Relaxed structures from a DFT study of Mn on Ir's site at the 1/2⟨110⟩ edge dislocation in Ir (Fm-3m)

They can include metastable forms and reference structures, such as a clean host or a free molecule. Learned potentials proposed many of the starting structures, and made any amorphous part.

The defect in the dipole's cell (Ir743Mn, net moment 1.5 μB), relaxed in PBEsol with the first 502 atoms held:
744
Lattice="42.242 0 0 0.0701 26.5451 2.3458 0 0 9.383" pbc="T T T"
Ir 19.674 1.133 0.743
Ir 2.668 1.22 0.73
Ir 16.853 1.278 0.72
Ir 5.489 1.352 0.706
Ir 8.315 1.439 0.677
Ir 11.181 1.449 0.669
Ir 14.026 1.4 0.69
Ir 28.224 7.383 0.734
Ir 25.526 7.457 0.736
Ir 22.84 7.565 0.741
Ir 41.702 7.654 0.747
Ir 30.897 0.72 0.81
Ir 33.708 0.748 0.805
Ir 28.086 0.762 0.802
Ir 36.507 0.834 0.788
Ir 25.286 0.861 0.784
Ir 22.484 0.992 0.763
Ir 39.303 0.955 0.769
Ir 42.103 1.085 0.75
Ir 20.177 7.7 0.76
Ir 2.107 7.796 0.775
Ir 17.555 7.863 0.803
Ir 4.707 7.96 0.83
Ir 7.276 8.044 0.896
Ir 9.841 8.022 0.949
Ir 12.414 8.031 0.931
Ir 14.977 8.009 0.867
Ir 6.8 3.602 1.431
Ir 9.733 3.622 1.377
Ir 12.665 3.618 1.392
Ir 26.747 3.003 1.547
Ir 23.969 3.109 1.533
Ir 37.836 3.08 1.538
Ir 21.181 3.238 1.515
Ir 40.616 3.198 1.523
Ir 1.162 3.329 1.503
Ir 18.383 3.382 1.49
Ir 3.962 3.468 1.474
Ir 15.565 3.534 1.456
Ir 24.257 9.728 1.515
Ir 21.604 9.854 1.529
Ir 21.813 16.566 1.547
Ir 29.52 2.937 1.554
Ir 32.292 2.931 1.555
Ir 35.063 2.984 1.55
Ir 18.97 10.005 1.554
Ir 3.313 10.1 1.57
Ir 5.931 10.223 1.606
Ir 13.737 10.248 1.623
Ir 16.351 10.158 1.589
Ir 8.541 10.271 1.633
Ir 11.137 10.272 1.638
Ir 19.172 16.71 1.567
Ir 16.514 16.827 1.579
Ir 5.818 16.881 1.584
Ir 8.494 16.936 1.588
Ir 11.169 16.945 1.59
Ir 13.844 16.908 1.586
Ir 8.284 5.759 2.011
Ir 11.192 5.761 1.983
Ir 14.15 5.728 2.069
Ir 17.116 5.632 2.23
Ir 5.264 5.703 2.182
Ir 30.916 5.138 2.314
Ir 25.435 5.249 2.306
Ir 28.178 5.171 2.312
Ir 33.652 5.159 2.313
Ir 36.393 5.227 2.308
Ir 39.138 5.327 2.3
Ir 22.684 5.359 2.296
Ir 41.892 5.447 2.288
Ir 19.923 5.49 2.277
Ir 2.424 5.579 2.26
Ir 22.99 12.017 2.301
Ir 20.355 12.164 2.323
Ir 23.235 18.714 2.306
Ir 20.597 18.867 2.339
Ir 21.048 25.434 2.341
Ir 40.864 25.39 2.347
Ir 1.424 25.523 2.329
Ir 4.221 25.648 2.309
Ir 18.241 25.573 2.321
Ir 7.017 25.749 2.291
Ir 15.44 25.696 2.301
Ir 9.823 25.798 2.282
Ir 12.638 25.779 2.285
Ir 17.726 12.317 2.352
Ir 4.569 12.395 2.368
Ir 15.094 12.433 2.383
Ir 7.204 12.476 2.398
Ir 9.835 12.503 2.415
Ir 12.462 12.49 2.409
Ir 17.926 18.993 2.353
Ir 4.428 19.056 2.357
Ir 7.128 19.131 2.358
Ir 15.235 19.091 2.356
Ir 9.832 19.166 2.358
Ir 12.534 19.152 2.358
Ir 26.69 25.154 2.39
Ir 23.864 25.29 2.364
Ir 6.901 1.404 3.036
Ir 12.611 1.437 3.022
Ir 9.741 1.451 3.015
Ir 26.686 0.806 3.139
Ir 35.109 0.785 3.143
Ir 23.885 0.924 3.119
Ir 37.904 0.892 3.124
Ir 40.702 1.019 3.105
Ir 21.08 1.062 3.099
Ir 1.263 1.153 3.086
Ir 18.266 1.205 3.077
Ir 4.078 1.289 3.065
Ir 15.44 1.345 3.052
Ir 26.874 7.415 3.08
Ir 24.181 7.507 3.083
Ir 21.505 7.63 3.094
Ir 0.788 7.722 3.104
Ir 18.86 7.777 3.123
Ir 3.413 7.877 3.145
Ir 21.742 14.33 3.109
Ir 19.109 14.479 3.132
Ir 16.465 14.604 3.149
Ir 19.435 21.139 3.143
Ir 2.979 21.211 3.135
Ir 5.723 21.307 3.128
Ir 13.938 21.339 3.125
Ir 16.682 21.254 3.132
Ir 8.463 21.368 3.123
Ir 11.2 21.38 3.123
Ir 29.49 0.733 3.153
Ir 32.305 0.725 3.155
Ir 16.264 7.949 3.179
Ir 5.994 8.019 3.209
Ir 13.695 8.034 3.247
Ir 5.849 14.661 3.157
Ir 8.505 14.715 3.168
Ir 11.159 14.723 3.171
Ir 13.813 14.687 3.163
Ir 25.017 20.865 3.222
Ir 22.2 21.005 3.166
Ir 8.557 8.041 3.273
Ir 11.129 8.018 3.297
Ir 8.262 3.624 3.741
Ir 11.193 3.619 3.722
Ir 19.783 3.308 3.849
Ir 2.56 3.398 3.836
Ir 5.374 3.54 3.803
Ir 16.979 3.456 3.82
Ir 14.134 3.597 3.773
Ir 30.906 2.926 3.9
Ir 28.134 2.964 3.897
Ir 33.677 2.951 3.899
Ir 36.449 3.028 3.89
Ir 25.36 3.052 3.886
Ir 39.225 3.137 3.877
Ir 22.576 3.172 3.871
Ir 42.009 3.262 3.859
Ir 25.59 9.676 3.856
Ir 22.928 9.787 3.867
Ir 20.285 9.927 3.886
Ir 2.001 10.024 3.9
Ir 17.659 10.085 3.916
Ir 4.623 10.17 3.934
Ir 23.126 16.487 3.878
Ir 20.495 16.641 3.904
Ir 4.482 16.838 3.927
Ir 17.845 16.773 3.92
Ir 7.156 16.914 3.933
Ir 9.832 16.946 3.935
Ir 12.507 16.933 3.934
Ir 15.18 16.873 3.929
Ir 1.507 23.342 3.911
Ir 20.944 23.258 3.926
Ir 18.154 23.39 3.906
Ir 4.286 23.459 3.897
Ir 7.058 23.548 3.886
Ir 15.374 23.501 3.892
Ir 9.83 23.593 3.882
Ir 12.601 23.575 3.884
Ir 15.043 10.213 3.953
Ir 7.238 10.257 3.968
Ir 9.84 10.274 3.984
Ir 12.435 10.265 3.979
Ir 23.743 23.113 3.952
Ir 9.744 5.763 4.33
Ir 6.777 5.737 4.43
Ir 12.648 5.752 4.35
Ir 15.676 5.691 4.517
Ir 24.061 5.301 4.647
Ir 37.765 5.274 4.65
Ir 21.305 5.423 4.634
Ir 40.514 5.385 4.641
Ir 1.031 5.513 4.623
Ir 3.833 5.646 4.58
Ir 18.526 5.561 4.604
Ir 24.311 11.953 4.638
Ir 5.619 25.703 4.646
Ir 14.04 25.745 4.637
Ir 8.418 25.781 4.63
Ir 11.232 25.798 4.628
Ir 29.547 5.148 4.66
Ir 32.284 5.142 4.66
Ir 26.807 5.205 4.655
Ir 35.022 5.188 4.657
Ir 21.671 12.089 4.657
Ir 19.04 12.241 4.683
Ir 3.253 12.332 4.699
Ir 5.886 12.443 4.729
Ir 16.41 12.382 4.713
Ir 13.778 12.468 4.744
Ir 21.922 18.794 4.672
Ir 19.265 18.933 4.693
Ir 16.582 19.046 4.701
Ir 5.777 19.098 4.703
Ir 13.885 19.127 4.703
Ir 8.48 19.154 4.704
Ir 11.183 19.165 4.704
Ir 25.277 25.217 4.721
Ir 22.454 25.363 4.698
Ir 19.644 25.504 4.677
Ir 42.266 25.457 4.684
Ir 2.823 25.587 4.665
Ir 16.84 25.638 4.656
Ir 8.52 12.495 4.755
Ir 11.148 12.501 4.761
Ir 28.104 25.104 4.752
Ir 19.675 1.132 5.434
Ir 42.103 1.085 5.442
Ir 2.668 1.22 5.422
Ir 16.853 1.279 5.411
Ir 5.489 1.353 5.398
Ir 8.315 1.439 5.369
Ir 11.181 1.449 5.36
Ir 14.027 1.4 5.381
Ir 28.224 7.383 5.425
Ir 25.526 7.457 5.427
Ir 22.84 7.565 5.433
Ir 41.702 7.653 5.439
Ir 23.057 14.252 5.441
Ir 30.897 0.719 5.501
Ir 33.708 0.748 5.496
Ir 28.086 0.762 5.494
Ir 36.507 0.834 5.479
Ir 25.286 0.861 5.475
Ir 22.484 0.992 5.455
Ir 39.303 0.955 5.46
Ir 20.177 7.7 5.451
Ir 2.107 7.796 5.467
Ir 17.555 7.863 5.494
Ir 4.706 7.96 5.521
Ir 20.427 14.406 5.467
Ir 17.789 14.546 5.487
Ir 4.521 14.617 5.497
Ir 7.177 14.694 5.509
Ir 9.832 14.725 5.517
Ir 12.485 14.711 5.514
Ir 15.139 14.652 5.502
Ir 23.603 20.935 5.532
Ir 20.814 21.075 5.497
Ir 18.057 21.2 5.483
Ir 4.352 21.263 5.477
Ir 7.094 21.343 5.471
Ir 15.309 21.3 5.474
Ir 9.832 21.38 5.468
Ir 12.568 21.366 5.469
Ir 7.276 8.044 5.588
Ir 9.841 8.022 5.641
Ir 12.414 8.031 5.622
Ir 14.977 8.009 5.559
Ir 15.564 3.534 6.148
Ir 6.8 3.602 6.122
Ir 9.733 3.622 6.068
Ir 12.665 3.618 6.084
Ir 29.52 2.937 6.245
Ir 32.292 2.931 6.246
Ir 26.747 3.003 6.238
Ir 35.063 2.984 6.241
Ir 23.969 3.109 6.225
Ir 37.836 3.08 6.229
Ir 21.181 3.238 6.207
Ir 40.616 3.198 6.214
Ir 1.162 3.329 6.194
Ir 18.384 3.381 6.181
Ir 3.962 3.468 6.166
Ir 24.257 9.728 6.206
Ir 21.604 9.854 6.221
Ir 18.97 10.005 6.245
Ir 21.813 16.566 6.238
Ir 2.897 23.403 6.249
Ir 16.763 23.449 6.244
Ir 5.673 23.508 6.236
Ir 13.988 23.544 6.232
Ir 8.444 23.577 6.229
Ir 11.215 23.592 6.228
Ir 3.313 10.1 6.262
Ir 5.931 10.223 6.298
Ir 13.737 10.248 6.314
Ir 16.351 10.158 6.28
Ir 8.541 10.271 6.324
Ir 11.137 10.272 6.33
Ir 19.172 16.71 6.259
Ir 16.514 16.827 6.271
Ir 5.818 16.881 6.276
Ir 8.494 16.936 6.28
Ir 11.169 16.945 6.281
Ir 13.844 16.908 6.277
Ir 25.15 23.037 6.315
Ir 22.343 23.187 6.283
Ir 19.548 23.326 6.261
Ir 8.284 5.759 6.702
Ir 11.192 5.761 6.675
Ir 14.15 5.728 6.76
Ir 17.116 5.632 6.922
Ir 5.264 5.703 6.873
Ir 30.916 5.138 7.006
Ir 25.435 5.249 6.998
Ir 28.178 5.17 7.004
Ir 33.652 5.159 7.005
Ir 36.393 5.227 7
Ir 39.138 5.327 6.992
Ir 22.684 5.359 6.987
Ir 41.892 5.447 6.98
Ir 19.923 5.49 6.968
Ir 2.424 5.579 6.952
Ir 22.99 12.017 6.993
Ir 20.355 12.164 7.015
Ir 17.726 12.317 7.043
Ir 23.235 18.714 6.997
Ir 20.597 18.867 7.031
Ir 17.926 18.993 7.044
Ir 4.428 19.056 7.048
Ir 7.128 19.131 7.049
Ir 15.235 19.091 7.048
Ir 9.832 19.166 7.05
Ir 12.534 19.152 7.049
Ir 21.048 25.434 7.033
Ir 40.864 25.39 7.039
Ir 1.424 25.523 7.02
Ir 4.221 25.648 7.001
Ir 18.241 25.573 7.013
Ir 7.017 25.749 6.983
Ir 15.441 25.696 6.992
Ir 9.823 25.798 6.973
Ir 12.638 25.779 6.977
Ir 4.569 12.395 7.059
Ir 15.094 12.433 7.075
Ir 7.204 12.476 7.089
Ir 9.835 12.503 7.106
Ir 12.462 12.49 7.101
Ir 26.691 25.154 7.082
Ir 23.864 25.29 7.055
Ir 15.44 1.345 7.743
Ir 6.901 1.405 7.728
Ir 12.611 1.437 7.714
Ir 9.741 1.451 7.706
Ir 29.49 0.733 7.845
Ir 32.305 0.726 7.846
Ir 26.686 0.806 7.831
Ir 35.109 0.785 7.834
Ir 23.885 0.924 7.811
Ir 37.904 0.892 7.816
Ir 40.702 1.019 7.797
Ir 21.08 1.062 7.791
Ir 1.264 1.153 7.778
Ir 18.266 1.205 7.769
Ir 4.078 1.289 7.756
Ir 26.874 7.415 7.772
Ir 24.181 7.507 7.775
Ir 21.505 7.63 7.786
Ir 0.788 7.722 7.796
Ir 18.86 7.777 7.815
Ir 3.413 7.877 7.837
Ir 21.742 14.33 7.801
Ir 19.109 14.479 7.824
Ir 16.465 14.604 7.841
Ir 5.849 14.661 7.849
Ir 19.435 21.139 7.835
Ir 2.979 21.211 7.827
Ir 5.723 21.307 7.819
Ir 13.938 21.339 7.817
Ir 16.682 21.254 7.824
Ir 8.463 21.368 7.815
Ir 11.2 21.38 7.814
Ir 16.264 7.949 7.87
Ir 5.994 8.019 7.9
Ir 13.695 8.034 7.938
Ir 8.505 14.715 7.86
Ir 11.159 14.723 7.863
Ir 13.813 14.687 7.855
Ir 25.017 20.865 7.913
Ir 22.2 21.005 7.857
Ir 8.558 8.041 7.964
Ir 11.129 8.018 7.988
Ir 8.262 3.625 8.433
Ir 11.194 3.619 8.413
Ir 19.783 3.308 8.541
Ir 2.56 3.398 8.527
Ir 5.374 3.54 8.494
Ir 16.979 3.456 8.511
Ir 14.134 3.597 8.465
Ir 25.59 9.676 8.547
Ir 30.906 2.926 8.592
Ir 28.134 2.964 8.589
Ir 33.677 2.951 8.591
Ir 36.449 3.028 8.582
Ir 25.359 3.052 8.578
Ir 39.225 3.137 8.568
Ir 22.576 3.172 8.562
Ir 42.009 3.262 8.551
Ir 22.928 9.787 8.558
Ir 20.285 9.927 8.577
Ir 2.001 10.024 8.591
Ir 17.659 10.085 8.608
Ir 4.623 10.17 8.625
Ir 15.043 10.213 8.644
Ir 23.126 16.487 8.569
Ir 20.495 16.641 8.596
Ir 4.482 16.838 8.619
Ir 17.845 16.773 8.612
Ir 7.156 16.914 8.624
Ir 9.832 16.946 8.627
Ir 12.507 16.933 8.625
Ir 15.18 16.873 8.62
Ir 23.743 23.113 8.644
Ir 1.507 23.342 8.603
Ir 20.944 23.258 8.617
Ir 18.154 23.39 8.598
Ir 4.286 23.459 8.588
Ir 7.058 23.548 8.577
Ir 15.374 23.501 8.583
Ir 9.83 23.593 8.574
Ir 12.601 23.575 8.575
Ir 7.238 10.257 8.659
Ir 9.84 10.274 8.675
Ir 12.435 10.265 8.671
Ir 9.744 5.764 9.022
Ir 12.648 5.752 9.041
Ir 6.776 5.737 9.122
Ir 15.676 5.691 9.209
Ir 26.807 5.205 9.347
Ir 35.022 5.188 9.348
Ir 24.061 5.301 9.339
Ir 37.765 5.274 9.342
Ir 21.305 5.423 9.326
Ir 40.515 5.385 9.332
Ir 1.031 5.513 9.315
Ir 3.833 5.646 9.271
Ir 18.526 5.561 9.295
Ir 24.311 11.953 9.33
Ir 21.671 12.089 9.349
Ir 16.84 25.638 9.348
Ir 5.619 25.703 9.337
Ir 14.04 25.745 9.329
Ir 8.418 25.781 9.322
Ir 11.232 25.798 9.319
Ir 29.547 5.148 9.351
Ir 32.284 5.142 9.352
Ir 19.04 12.241 9.374
Ir 3.253 12.332 9.39
Ir 5.886 12.443 9.421
Ir 16.41 12.382 9.404
Ir 8.52 12.495 9.446
Ir 13.777 12.468 9.436
Ir 21.922 18.794 9.363
Ir 19.265 18.933 9.385
Ir 16.582 19.046 9.392
Ir 5.777 19.098 9.395
Ir 13.885 19.127 9.395
Ir 8.48 19.154 9.395
Ir 11.183 19.165 9.395
Ir 28.104 25.105 9.444
Ir 25.277 25.217 9.413
Ir 22.454 25.363 9.389
Ir 19.644 25.504 9.369
Ir 42.266 25.457 9.375
Ir 2.823 25.587 9.356
Ir 11.148 12.501 9.452
Ir 23.057 14.252 10.132
Ir 20.427 14.406 10.159
Ir 17.789 14.546 10.179
Ir 4.521 14.617 10.188
Ir 7.177 14.694 10.201
Ir 9.832 14.725 10.209
Ir 12.485 14.711 10.206
Ir 15.139 14.652 10.194
Ir 23.603 20.935 10.224
Ir 20.814 21.075 10.189
Ir 18.057 21.2 10.175
Ir 4.352 21.263 10.168
Ir 7.094 21.343 10.162
Ir 15.309 21.3 10.166
Ir 9.832 21.38 10.16
Ir 12.568 21.366 10.161
Ir 2.897 23.403 10.941
Ir 16.763 23.449 10.936
Ir 5.673 23.508 10.928
Ir 13.988 23.544 10.924
Ir 8.444 23.577 10.92
Ir 11.215 23.592 10.92
Ir 25.15 23.037 11.006
Ir 22.343 23.187 10.975
Ir 19.548 23.326 10.952
Ir 30.927 7.354 0.733
Ir 33.63 7.373 0.733
Ir 36.332 7.436 0.734
Ir 39.025 7.533 0.737
Ir 26.925 9.634 1.507
Ir 29.599 9.582 1.503
Ir 32.274 9.576 1.503
Ir 34.949 9.62 1.506
Ir 37.621 9.699 1.512
Ir 40.283 9.813 1.523
Ir 0.685 9.951 1.541
Ir 32.29 16.242 1.455
Ir 27.06 16.293 1.479
Ir 29.667 16.252 1.456
Mn 34.853 16.284 1.471
Ir 24.44 16.409 1.514
Ir 37.429 16.367 1.508
Ir 40.086 16.521 1.543
Ir 0.484 16.663 1.564
Ir 3.144 16.787 1.577
Ir 30.966 18.502 2.139
Ir 33.541 18.434 2.177
Ir 25.828 18.547 2.248
Ir 28.396 18.483 2.18
Ir 36.08 18.491 2.231
Ir 28.29 11.824 2.272
Ir 30.945 11.797 2.265
Ir 33.599 11.815 2.271
Ir 25.636 11.898 2.285
Ir 36.251 11.879 2.283
Ir 38.901 11.982 2.296
Ir 41.543 12.116 2.315
Ir 1.936 12.261 2.339
Ir 38.671 18.67 2.304
Ir 41.308 18.822 2.339
Ir 1.736 18.95 2.353
Ir 29.524 25.075 2.417
Ir 32.396 25.07 2.421
Ir 35.229 25.131 2.395
Ir 38.051 25.252 2.368
Ir 29.64 14.027 3.025
Ir 32.268 14.022 3.023
Ir 27.006 14.074 3.049
Ir 34.894 14.074 3.032
Ir 29.575 7.363 3.079
Ir 32.278 7.357 3.079
Ir 34.981 7.4 3.079
Ir 37.68 7.48 3.08
Ir 40.367 7.59 3.086
Ir 37.524 14.148 3.073
Ir 24.373 14.18 3.08
Ir 40.157 14.287 3.102
Ir 0.552 14.43 3.126
Ir 3.195 14.561 3.143
Ir 0.226 21.094 3.146
Ir 36.883 20.828 3.232
Ir 39.699 20.962 3.171
Ir 28.014 20.781 3.394
Ir 33.875 20.756 3.404
Ir 30.955 20.757 3.455
Ir 30.936 9.574 3.848
Ir 33.611 9.59 3.849
Ir 30.962 16.249 3.799
Ir 25.747 16.342 3.843
Ir 28.36 16.265 3.811
Ir 33.567 16.253 3.78
Ir 36.152 16.312 3.816
Ir 28.261 9.602 3.851
Ir 36.286 9.653 3.854
Ir 38.954 9.753 3.862
Ir 41.607 9.88 3.876
Ir 38.775 16.447 3.874
Ir 41.409 16.594 3.902
Ir 1.816 16.728 3.918
Ir 40.961 23.213 3.93
Ir 35.334 22.933 3.996
Ir 26.57 22.962 3.988
Ir 38.16 23.071 3.957
Ir 29.485 22.898 4.052
Ir 32.42 22.894 4.056
Ir 29.678 18.492 4.498
Ir 32.251 18.494 4.492
Ir 29.617 11.804 4.614
Ir 32.272 11.8 4.613
Ir 34.925 11.835 4.625
Ir 26.962 11.855 4.624
Ir 37.578 11.924 4.635
Ir 27.113 18.498 4.559
Ir 34.812 18.471 4.552
Ir 24.537 18.625 4.624
Ir 37.38 18.585 4.621
Ir 40.225 12.046 4.651
Ir 0.62 12.188 4.672
Ir 39.987 18.749 4.668
Ir 0.4 18.888 4.693
Ir 3.081 19.006 4.701
Ir 36.641 25.186 4.725
Ir 39.458 25.321 4.702
Ir 30.959 25.067 4.769
Ir 33.817 25.089 4.756
Ir 30.927 7.353 5.425
Ir 33.63 7.373 5.425
Ir 36.332 7.436 5.425
Ir 39.026 7.533 5.428
Ir 28.323 14.043 5.38
Ir 30.952 14.019 5.366
Ir 33.58 14.034 5.377
Ir 25.689 14.119 5.41
Ir 36.21 14.095 5.406
Ir 38.842 14.213 5.434
Ir 41.476 14.358 5.461
Ir 1.873 14.498 5.481
Ir 38.296 20.895 5.54
Ir 41.089 21.029 5.501
Ir 1.603 21.155 5.486
Ir 26.484 20.815 5.642
Ir 35.4 20.788 5.661
Ir 29.501 20.762 5.789
Ir 32.401 20.756 5.794
Ir 32.254 16.246 6.144
Ir 29.659 16.252 6.148
Ir 26.925 9.634 6.199
Ir 29.599 9.583 6.194
Ir 32.273 9.577 6.194
Ir 34.949 9.62 6.196
Ir 37.621 9.699 6.203
Ir 40.283 9.814 6.214
Ir 0.685 9.95 6.232
Ir 27.053 16.293 6.17
Ir 34.857 16.272 6.166
Ir 24.437 16.409 6.206
Ir 37.47 16.372 6.203
Ir 40.094 16.522 6.235
Ir 0.491 16.664 6.256
Ir 3.148 16.787 6.269
Ir 36.756 23.003 6.32
Ir 39.564 23.144 6.288
Ir 0.115 23.279 6.266
Ir 28.012 22.91 6.367
Ir 30.952 22.899 6.408
Ir 33.892 22.895 6.376
Ir 30.963 18.501 6.831
Ir 25.827 18.547 6.939
Ir 28.394 18.483 6.873
Ir 33.531 18.467 6.866
Ir 36.092 18.512 6.934
Ir 28.29 11.824 6.964
Ir 30.944 11.796 6.958
Ir 33.597 11.812 6.967
Ir 25.636 11.898 6.977
Ir 36.253 11.876 6.978
Ir 38.903 11.981 6.988
Ir 41.544 12.115 7.007
Ir 1.936 12.261 7.031
Ir 38.676 18.67 6.995
Ir 41.31 18.821 7.03
Ir 1.738 18.95 7.044
Ir 29.524 25.076 7.109
Ir 32.397 25.069 7.112
Ir 35.229 25.131 7.087
Ir 38.051 25.253 7.06
Ir 29.639 14.026 7.718
Ir 32.265 14.02 7.718
Ir 27.006 14.073 7.74
Ir 34.894 14.058 7.739
Ir 29.576 7.364 7.771
Ir 32.278 7.357 7.771
Ir 34.981 7.401 7.77
Ir 37.68 7.481 7.772
Ir 40.366 7.592 7.778
Ir 37.527 14.146 7.769
Ir 24.373 14.18 7.771
Ir 40.158 14.285 7.796
Ir 0.552 14.429 7.817
Ir 3.196 14.561 7.835
Ir 0.226 21.094 7.838
Ir 36.873 20.83 7.927
Ir 39.7 20.962 7.862
Ir 28.016 20.781 8.087
Ir 30.953 20.755 8.148
Ir 33.875 20.762 8.098
Ir 28.262 9.603 8.542
Ir 30.937 9.576 8.54
Ir 33.612 9.591 8.541
Ir 36.285 9.653 8.546
Ir 30.963 16.245 8.49
Ir 33.564 16.25 8.521
Ir 25.747 16.341 8.534
Ir 28.36 16.264 8.501
Ir 38.952 9.757 8.555
Ir 41.607 9.88 8.568
Ir 36.15 16.309 8.556
Ir 38.775 16.444 8.565
Ir 41.409 16.594 8.592
Ir 1.816 16.728 8.609
Ir 38.164 23.074 8.65
Ir 40.962 23.213 8.622
Ir 29.486 22.899 8.745
Ir 32.418 22.895 8.746
Ir 35.335 22.933 8.689
Ir 26.57 22.962 8.68
Ir 29.679 18.488 9.193
Ir 32.255 18.488 9.186
Ir 29.617 11.804 9.306
Ir 32.271 11.797 9.305
Ir 34.925 11.842 9.317
Ir 26.962 11.855 9.316
Ir 37.578 11.923 9.328
Ir 40.224 12.046 9.343
Ir 27.113 18.498 9.25
Ir 34.814 18.454 9.264
Ir 24.538 18.626 9.316
Ir 37.377 18.584 9.314
Ir 0.62 12.188 9.363
Ir 39.986 18.748 9.362
Ir 0.399 18.888 9.385
Ir 3.08 19.006 9.393
Ir 33.817 25.09 9.448
Ir 36.64 25.187 9.417
Ir 39.459 25.322 9.395
Ir 30.96 25.068 9.46
Ir 28.324 14.043 10.072
Ir 30.955 14.019 10.058
Ir 25.69 14.119 10.102
Ir 33.591 14.057 10.078
Ir 36.2 14.116 10.105
Ir 38.84 14.214 10.126
Ir 41.475 14.357 10.152
Ir 1.872 14.498 10.172
Ir 38.294 20.893 10.23
Ir 41.088 21.029 10.193
Ir 1.603 21.155 10.178
Ir 26.481 20.814 10.332
Ir 35.386 20.783 10.359
Ir 32.405 20.749 10.486
Ir 29.503 20.762 10.481
Ir 36.754 23.001 11.011
Ir 39.564 23.144 10.979
Ir 0.115 23.279 10.957
Ir 28.01 22.909 11.058
Ir 30.957 22.898 11.099
Ir 33.888 22.896 11.068
